Relaxed structures from a DFT study of IrF6 adsorbed on Ir(111) precovered with 15.5 Zn per nm²

They can include metastable forms and reference structures, such as a clean host or a free molecule. Learned potentials proposed many of the starting structures, and made any amorphous part.

A slab (F6Ir97Zn16), relaxed in rev-vdW-DF2 with the first 64 atoms held:
119
Lattice="10.9144 0 0 -5.4572 9.4522 0 0 0 30" pbc="T T F"
Ir 1.364 0.788 6
Ir 4.093 0.788 6
Ir 6.822 0.788 6
Ir 9.55 0.788 6
Ir 0 3.151 6
Ir 2.729 3.151 6
Ir 5.457 3.151 6
Ir 8.186 3.151 6
Ir -1.364 5.514 6
Ir 1.364 5.514 6
Ir 4.093 5.514 6
Ir 6.822 5.514 6
Ir -2.729 7.877 6
Ir 0 7.877 6
Ir 2.729 7.877 6
Ir 5.457 7.877 6
Ir 0 0 8.228
Ir 2.729 0 8.228
Ir 5.457 0 8.228
Ir 8.186 0 8.228
Ir -1.364 2.363 8.228
Ir 1.364 2.363 8.228
Ir 4.093 2.363 8.228
Ir 6.822 2.363 8.228
Ir -2.729 4.726 8.228
Ir 0 4.726 8.228
Ir 2.729 4.726 8.228
Ir 5.457 4.726 8.228
Ir -4.093 7.089 8.228
Ir -1.364 7.089 8.228
Ir 1.364 7.089 8.228
Ir 4.093 7.089 8.228
Ir 0 1.575 10.456
Ir 2.729 1.575 10.456
Ir 5.457 1.575 10.456
Ir 8.186 1.575 10.456
Ir -1.364 3.938 10.456
Ir 1.364 3.938 10.456
Ir 4.093 3.938 10.456
Ir 6.822 3.938 10.456
Ir -2.729 6.301 10.456
Ir 0 6.301 10.456
Ir 2.729 6.301 10.456
Ir 5.457 6.301 10.456
Ir -4.093 8.665 10.456
Ir -1.364 8.665 10.456
Ir 1.364 8.665 10.456
Ir 4.093 8.665 10.456
Ir 1.364 0.788 12.684
Ir 4.093 0.788 12.684
Ir 6.822 0.788 12.684
Ir 9.55 0.788 12.684
Ir 0 3.151 12.684
Ir 2.729 3.151 12.684
Ir 5.457 3.151 12.684
Ir 8.186 3.151 12.684
Ir -1.364 5.514 12.684
Ir 1.364 5.514 12.684
Ir 4.093 5.514 12.684
Ir 6.822 5.514 12.684
Ir -2.729 7.877 12.684
Ir 0 7.877 12.684
Ir 2.729 7.877 12.684
Ir 5.457 7.877 12.684
Ir 8.195 -0.001 14.895
Ir -1.361 2.371 14.896
Ir 1.369 2.36 14.882
Ir 4.101 2.37 14.895
Ir 6.828 2.374 14.895
Ir -2.725 4.724 14.928
Ir -0.005 4.719 14.896
Ir 2.744 4.72 14.895
Ir 5.468 4.725 14.929
Ir -4.087 7.08 14.929
Ir -1.37 7.078 14.895
Ir 1.369 7.081 14.895
Ir 4.109 7.08 14.898
Ir -5.444 9.442 14.895
Ir -2.731 9.441 14.895
Ir 0.003 9.45 14.898
Ir 0.01 1.569 17.094
Ir 2.737 1.57 17.089
Ir 5.464 1.556 17.099
Ir 8.197 1.556 17.099
Ir 1.375 3.933 17.094
Ir 0.023 6.301 17.1
Ir 2.724 6.301 17.101
Ir -1.345 8.668 17.1
Ir 1.372 8.66 17.119
Ir 4.09 8.669 17.101
Ir -1.346 3.928 17.173
Ir 4.093 3.927 17.174
Ir 6.831 3.909 17.165
Ir -2.699 6.308 17.165
Ir 5.443 6.31 17.163
Ir -4.083 8.67 17.174
Zn 6.828 5.51 19.171
Zn 1.376 0.84 19.278
Zn 4.097 0.786 19.308
Zn 6.83 0.752 19.319
Zn 9.564 0.787 19.307
Zn 5.46 3.031 19.305
Zn 8.2 3.032 19.304
Zn 0.057 3.118 19.278
Zn 2.689 3.115 19.279
Zn 1.372 5.502 19.307
Zn -1.255 5.561 19.305
Zn 3.999 5.56 19.304
Zn -2.624 7.934 19.306
Zn 0.035 7.887 19.318
Zn 2.711 7.887 19.319
Zn 5.37 7.935 19.303
F -2.33 4.495 20.804
F 5.071 4.494 20.803
F -4.085 7.537 20.803
Ir 6.828 5.508 21.663
F 6.826 3.817 22.529
F -2.623 6.356 22.528
F 5.363 6.354 22.529

A slab (F6Ir97Zn16), relaxed in rev-vdW-DF2 with the first 64 atoms held:
119
Lattice="10.9144 0 0 -5.4572 9.4522 0 0 0 30" pbc="T T F"
Ir 1.364 0.788 6
Ir 4.093 0.788 6
Ir 6.822 0.788 6
Ir 9.55 0.788 6
Ir 0 3.151 6
Ir 2.729 3.151 6
Ir 5.457 3.151 6
Ir 8.186 3.151 6
Ir -1.364 5.514 6
Ir 1.364 5.514 6
Ir 4.093 5.514 6
Ir 6.822 5.514 6
Ir -2.729 7.877 6
Ir 0 7.877 6
Ir 2.729 7.877 6
Ir 5.457 7.877 6
Ir 0 0 8.228
Ir 2.729 0 8.228
Ir 5.457 0 8.228
Ir 8.186 0 8.228
Ir -1.364 2.363 8.228
Ir 1.364 2.363 8.228
Ir 4.093 2.363 8.228
Ir 6.822 2.363 8.228
Ir -2.729 4.726 8.228
Ir 0 4.726 8.228
Ir 2.729 4.726 8.228
Ir 5.457 4.726 8.228
Ir -4.093 7.089 8.228
Ir -1.364 7.089 8.228
Ir 1.364 7.089 8.228
Ir 4.093 7.089 8.228
Ir 0 1.575 10.456
Ir 2.729 1.575 10.456
Ir 5.457 1.575 10.456
Ir 8.186 1.575 10.456
Ir -1.364 3.938 10.456
Ir 1.364 3.938 10.456
Ir 4.093 3.938 10.456
Ir 6.822 3.938 10.456
Ir -2.729 6.301 10.456
Ir 0 6.301 10.456
Ir 2.729 6.301 10.456
Ir 5.457 6.301 10.456
Ir -4.093 8.665 10.456
Ir -1.364 8.665 10.456
Ir 1.364 8.665 10.456
Ir 4.093 8.665 10.456
Ir 1.364 0.788 12.684
Ir 4.093 0.788 12.684
Ir 6.822 0.788 12.684
Ir 9.55 0.788 12.684
Ir 0 3.151 12.684
Ir 2.729 3.151 12.684
Ir 5.457 3.151 12.684
Ir 8.186 3.151 12.684
Ir -1.364 5.514 12.684
Ir 1.364 5.514 12.684
Ir 4.093 5.514 12.684
Ir 6.822 5.514 12.684
Ir -2.729 7.877 12.684
Ir 0 7.877 12.684
Ir 2.729 7.877 12.684
Ir 5.457 7.877 12.684
Ir 0.011 0.001 14.894
Ir 8.186 0 14.895
Ir -1.358 2.368 14.9
Ir 1.368 2.364 14.902
Ir 4.098 2.36 14.89
Ir 6.83 2.365 14.901
Ir -2.716 4.727 14.91
Ir 0.001 4.725 14.908
Ir 2.729 4.723 14.902
Ir 5.468 4.723 14.902
Ir -4.081 7.082 14.902
Ir -1.359 7.078 14.91
Ir 1.363 7.081 14.9
Ir 4.098 7.08 14.894
Ir -2.721 9.444 14.902
Ir 0.003 9.444 14.901
Ir 0.01 1.563 17.125
Ir 2.744 1.572 17.115
Ir 5.461 1.573 17.115
Ir 8.194 1.565 17.122
Ir -1.355 3.912 17.147
Ir 1.38 3.929 17.127
Ir 4.103 3.927 17.115
Ir 6.824 3.928 17.127
Ir -2.737 6.306 17.146
Ir 0.028 6.306 17.146
Ir 2.744 6.299 17.125
Ir 5.461 6.299 17.123
Ir -4.089 8.662 17.123
Ir -1.355 8.668 17.127
Ir 1.378 8.662 17.122
Ir 4.1 8.66 17.081
Zn -1.356 5.509 19.144
Zn 9.558 0.722 19.279
Zn 1.37 0.78 19.317
Zn 4.103 0.818 19.326
Zn 6.836 0.779 19.317
Zn 0.107 3.076 19.304
Zn 2.769 3.127 19.323
Zn 5.436 3.127 19.326
Zn 8.095 3.074 19.305
Zn 1.483 5.458 19.304
Zn 4.102 5.513 19.317
Zn 6.72 5.457 19.304
Zn 2.789 7.903 19.279
Zn 5.416 7.901 19.277
Zn -2.73 7.993 19.304
Zn 0.021 7.994 19.305
F -1.355 3.465 20.796
F -3.124 6.53 20.795
F 0.414 6.53 20.796
Ir -1.355 5.508 21.638
F 0.105 4.665 22.51
F 8.098 4.664 22.507
F -1.354 7.196 22.507

A slab (F6Ir97Zn16), relaxed in rev-vdW-DF2 with the first 64 atoms held:
119
Lattice="10.9144 0 0 -5.4572 9.4522 0 0 0 30" pbc="T T F"
Ir 1.364 0.788 6
Ir 4.093 0.788 6
Ir 6.822 0.788 6
Ir 9.55 0.788 6
Ir 0 3.151 6
Ir 2.729 3.151 6
Ir 5.457 3.151 6
Ir 8.186 3.151 6
Ir -1.364 5.514 6
Ir 1.364 5.514 6
Ir 4.093 5.514 6
Ir 6.822 5.514 6
Ir -2.729 7.877 6
Ir 0 7.877 6
Ir 2.729 7.877 6
Ir 5.457 7.877 6
Ir 0 0 8.228
Ir 2.729 0 8.228
Ir 5.457 0 8.228
Ir 8.186 0 8.228
Ir -1.364 2.363 8.228
Ir 1.364 2.363 8.228
Ir 4.093 2.363 8.228
Ir 6.822 2.363 8.228
Ir -2.729 4.726 8.228
Ir 0 4.726 8.228
Ir 2.729 4.726 8.228
Ir 5.457 4.726 8.228
Ir -4.093 7.089 8.228
Ir -1.364 7.089 8.228
Ir 1.364 7.089 8.228
Ir 4.093 7.089 8.228
Ir 0 1.575 10.456
Ir 2.729 1.575 10.456
Ir 5.457 1.575 10.456
Ir 8.186 1.575 10.456
Ir -1.364 3.938 10.456
Ir 1.364 3.938 10.456
Ir 4.093 3.938 10.456
Ir 6.822 3.938 10.456
Ir -2.729 6.301 10.456
Ir 0 6.301 10.456
Ir 2.729 6.301 10.456
Ir 5.457 6.301 10.456
Ir -4.093 8.665 10.456
Ir -1.364 8.665 10.456
Ir 1.364 8.665 10.456
Ir 4.093 8.665 10.456
Ir 1.364 0.788 12.684
Ir 4.093 0.788 12.684
Ir 6.822 0.788 12.684
Ir 9.55 0.788 12.684
Ir 0 3.151 12.684
Ir 2.729 3.151 12.684
Ir 5.457 3.151 12.684
Ir 8.186 3.151 12.684
Ir -1.364 5.514 12.684
Ir 1.364 5.514 12.684
Ir 4.093 5.514 12.684
Ir 6.822 5.514 12.684
Ir -2.729 7.877 12.684
Ir 0 7.877 12.684
Ir 2.729 7.877 12.684
Ir 5.457 7.877 12.684
Ir 0.009 0.004 14.9
Ir 2.733 0.008 14.897
Ir 5.463 0.004 14.894
Ir -1.35 2.358 14.902
Ir 1.378 2.361 14.914
Ir 4.097 2.361 14.933
Ir 6.821 2.356 14.894
Ir -2.723 4.72 14.891
Ir 0.012 4.719 14.897
Ir 2.737 4.715 14.914
Ir 5.453 4.718 14.897
Ir -1.356 7.087 14.891
Ir 1.375 7.079 14.902
Ir 4.094 7.079 14.9
Ir 6.819 7.091 14.902
Ir 2.735 9.449 14.886
Ir 0.013 1.557 17.149
Ir 8.201 1.565 17.102
Ir -1.365 3.941 17.113
Ir 1.353 3.945 17.128
Ir 6.847 3.941 17.089
Ir -2.73 6.302 17.102
Ir -0.003 6.3 17.114
Ir 2.752 6.299 17.149
Ir 5.466 6.301 17.125
Ir -1.354 8.641 17.089
Ir -4.088 8.657 17.127
Ir 1.38 8.656 17.102
Ir 4.1 8.66 17.11
Ir 2.733 1.542 17.168
Ir 5.481 1.562 17.158
Ir 4.123 3.951 17.169
Zn 2.724 3.151 19.144
Zn 4.123 0.637 19.258
Zn 6.89 0.748 19.276
Zn 9.54 0.752 19.316
Zn -0.151 3.089 19.265
Zn 8.184 3.147 19.315
Zn 5.602 3.202 19.258
Zn -1.426 5.549 19.276
Zn 6.838 5.538 19.311
Zn 1.345 5.676 19.265
Zn -2.74 7.849 19.31
Zn 0.003 7.879 19.315
Zn 2.755 7.903 19.316
Zn 5.463 7.871 19.312
Zn 1.351 0.749 19.44
Zn 4.118 5.542 19.442
F 4.366 2.208 20.636
F 1.043 4.128 20.639
F 1.691 1.377 21.478
F 3.727 4.916 21.484
Ir 2.705 3.149 21.672
F 3.906 2.44 22.951
F 1.49 3.835 22.951

A slab (F6Ir97Zn16), relaxed in rev-vdW-DF2 with the first 64 atoms held:
119
Lattice="10.9144 0 0 -5.4572 9.4522 0 0 0 30" pbc="T T F"
Ir 1.364 0.788 6
Ir 4.093 0.788 6
Ir 6.822 0.788 6
Ir 9.55 0.788 6
Ir 0 3.151 6
Ir 2.729 3.151 6
Ir 5.457 3.151 6
Ir 8.186 3.151 6
Ir -1.364 5.514 6
Ir 1.364 5.514 6
Ir 4.093 5.514 6
Ir 6.822 5.514 6
Ir -2.729 7.877 6
Ir 0 7.877 6
Ir 2.729 7.877 6
Ir 5.457 7.877 6
Ir 0 0 8.228
Ir 2.729 0 8.228
Ir 5.457 0 8.228
Ir 8.186 0 8.228
Ir -1.364 2.363 8.228
Ir 1.364 2.363 8.228
Ir 4.093 2.363 8.228
Ir 6.822 2.363 8.228
Ir -2.729 4.726 8.228
Ir 0 4.726 8.228
Ir 2.729 4.726 8.228
Ir 5.457 4.726 8.228
Ir -4.093 7.089 8.228
Ir -1.364 7.089 8.228
Ir 1.364 7.089 8.228
Ir 4.093 7.089 8.228
Ir 0 1.575 10.456
Ir 2.729 1.575 10.456
Ir 5.457 1.575 10.456
Ir 8.186 1.575 10.456
Ir -1.364 3.938 10.456
Ir 1.364 3.938 10.456
Ir 4.093 3.938 10.456
Ir 6.822 3.938 10.456
Ir -2.729 6.301 10.456
Ir 0 6.301 10.456
Ir 2.729 6.301 10.456
Ir 5.457 6.301 10.456
Ir -4.093 8.665 10.456
Ir -1.364 8.665 10.456
Ir 1.364 8.665 10.456
Ir 4.093 8.665 10.456
Ir 1.364 0.788 12.684
Ir 4.093 0.788 12.684
Ir 6.822 0.788 12.684
Ir 9.55 0.788 12.684
Ir 0 3.151 12.684
Ir 2.729 3.151 12.684
Ir 5.457 3.151 12.684
Ir 8.186 3.151 12.684
Ir -1.364 5.514 12.684
Ir 1.364 5.514 12.684
Ir 4.093 5.514 12.684
Ir 6.822 5.514 12.684
Ir -2.729 7.877 12.684
Ir 0 7.877 12.684
Ir 2.729 7.877 12.684
Ir 5.457 7.877 12.684
Ir 0.008 0.001 14.889
Ir -1.358 2.371 14.898
Ir 1.367 2.37 14.903
Ir 4.097 2.361 14.886
Ir 6.831 2.363 14.895
Ir -2.715 4.727 14.911
Ir 0.004 4.729 14.918
Ir 2.725 4.721 14.904
Ir 5.467 4.722 14.895
Ir -4.076 7.08 14.899
Ir -1.356 7.083 14.93
Ir 1.362 7.078 14.901
Ir 4.09 7.079 14.891
Ir -2.718 9.443 14.894
Ir -0.001 9.445 14.896
Ir 2.732 9.451 14.899
Ir 0.007 1.556 17.113
Ir 2.74 1.571 17.098
Ir 5.466 1.577 17.103
Ir 8.195 1.566 17.124
Ir -1.357 3.915 17.142
Ir 4.106 3.931 17.112
Ir 6.819 3.936 17.122
Ir 2.748 6.299 17.134
Ir 5.462 6.297 17.102
Ir -4.098 8.667 17.096
Ir 1.385 8.671 17.095
Ir 4.105 8.654 17.096
Ir 1.379 3.934 17.158
Ir -2.74 6.302 17.16
Ir 0.026 6.31 17.173
Ir -1.36 8.675 17.163
Zn -1.358 5.503 19.187
Zn 9.562 0.708 19.279
Zn 1.378 0.767 19.313
Zn 4.102 0.847 19.28
Zn 6.831 0.786 19.319
Zn 0.103 3.029 19.276
Zn 2.774 3.118 19.301
Zn 8.057 3.083 19.288
Zn 5.437 3.15 19.326
Zn 1.438 5.512 19.338
Zn 4.132 5.509 19.299
Zn 6.778 5.505 19.338
Zn -2.847 7.923 19.285
Zn 2.775 7.894 19.299
Zn 5.441 7.858 19.314
Zn 0.095 7.983 19.272
F -1.384 3.549 20.691
F -1.375 7.383 20.69
F 1.085 5.504 21.298
Ir -0.963 5.475 21.71
F -2.907 5.46 21.932
F -0.523 4.063 22.883
F -0.531 6.883 22.889

A slab (F6Ir97Zn16), relaxed in rev-vdW-DF2 with the first 64 atoms held:
119
Lattice="10.9144 0 0 -5.4572 9.4522 0 0 0 30" pbc="T T F"
Ir 1.364 0.788 6
Ir 4.093 0.788 6
Ir 6.822 0.788 6
Ir 9.55 0.788 6
Ir 0 3.151 6
Ir 2.729 3.151 6
Ir 5.457 3.151 6
Ir 8.186 3.151 6
Ir -1.364 5.514 6
Ir 1.364 5.514 6
Ir 4.093 5.514 6
Ir 6.822 5.514 6
Ir -2.729 7.877 6
Ir 0 7.877 6
Ir 2.729 7.877 6
Ir 5.457 7.877 6
Ir 0 0 8.228
Ir 2.729 0 8.228
Ir 5.457 0 8.228
Ir 8.186 0 8.228
Ir -1.364 2.363 8.228
Ir 1.364 2.363 8.228
Ir 4.093 2.363 8.228
Ir 6.822 2.363 8.228
Ir -2.729 4.726 8.228
Ir 0 4.726 8.228
Ir 2.729 4.726 8.228
Ir 5.457 4.726 8.228
Ir -4.093 7.089 8.228
Ir -1.364 7.089 8.228
Ir 1.364 7.089 8.228
Ir 4.093 7.089 8.228
Ir 0 1.575 10.456
Ir 2.729 1.575 10.456
Ir 5.457 1.575 10.456
Ir 8.186 1.575 10.456
Ir -1.364 3.938 10.456
Ir 1.364 3.938 10.456
Ir 4.093 3.938 10.456
Ir 6.822 3.938 10.456
Ir -2.729 6.301 10.456
Ir 0 6.301 10.456
Ir 2.729 6.301 10.456
Ir 5.457 6.301 10.456
Ir -4.093 8.665 10.456
Ir -1.364 8.665 10.456
Ir 1.364 8.665 10.456
Ir 4.093 8.665 10.456
Ir 1.364 0.788 12.684
Ir 4.093 0.788 12.684
Ir 6.822 0.788 12.684
Ir 9.55 0.788 12.684
Ir 0 3.151 12.684
Ir 2.729 3.151 12.684
Ir 5.457 3.151 12.684
Ir 8.186 3.151 12.684
Ir -1.364 5.514 12.684
Ir 1.364 5.514 12.684
Ir 4.093 5.514 12.684
Ir 6.822 5.514 12.684
Ir -2.729 7.877 12.684
Ir 0 7.877 12.684
Ir 2.729 7.877 12.684
Ir 5.457 7.877 12.684
Ir -1.358 2.36 14.897
Ir 1.379 2.352 14.902
Ir 4.101 2.35 14.908
Ir 6.818 2.353 14.894
Ir -2.72 4.735 14.901
Ir 0.005 4.735 14.894
Ir 2.731 4.722 14.883
Ir 5.464 4.722 14.883
Ir -4.08 7.093 14.908
Ir -1.353 7.093 14.919
Ir 1.363 7.088 14.908
Ir 4.099 7.088 14.884
Ir -5.443 9.445 14.895
Ir -2.719 9.441 14.921
Ir -0.002 9.448 14.919
Ir 2.722 9.443 14.899
Ir -0.002 1.576 17.107
Ir 2.728 1.577 17.143
Ir 8.204 1.576 17.106
Ir -1.355 3.923 17.105
Ir 1.376 3.93 17.096
Ir 4.099 3.944 17.099
Ir 6.83 3.937 17.092
Ir -2.72 6.284 17.145
Ir 2.749 6.293 17.1
Ir 5.46 6.288 17.099
Ir 1.384 8.665 17.143
Ir 4.099 8.658 17.097
Ir 5.48 1.585 17.169
Ir 0.016 6.277 17.167
Ir -4.104 8.664 17.167
Ir -1.356 8.659 17.171
Zn 4.06 0.844 19.267
Zn 6.959 0.79 19.309
Zn 9.57 0.779 19.306
Zn 1.3 0.895 19.306
Zn 8.184 3.137 19.307
Zn 0.004 3.16 19.307
Zn 2.746 3.184 19.304
Zn 5.471 3.239 19.268
Zn -1.414 5.391 19.308
Zn 1.451 5.46 19.267
Zn 4.104 5.508 19.329
Zn 6.795 5.494 19.306
Zn -2.754 7.808 19.267
Zn 2.766 7.848 19.304
Zn 5.385 7.827 19.268
Zn 0.084 7.874 19.267
F 5.494 0.732 20.826
F -0.742 6.693 20.823
F -3.387 9.113 20.823
Ir -1.367 8.664 21.606
F 3.601 0.809 22.502
F -2.507 7.44 22.498
F 0.258 8.289 22.506
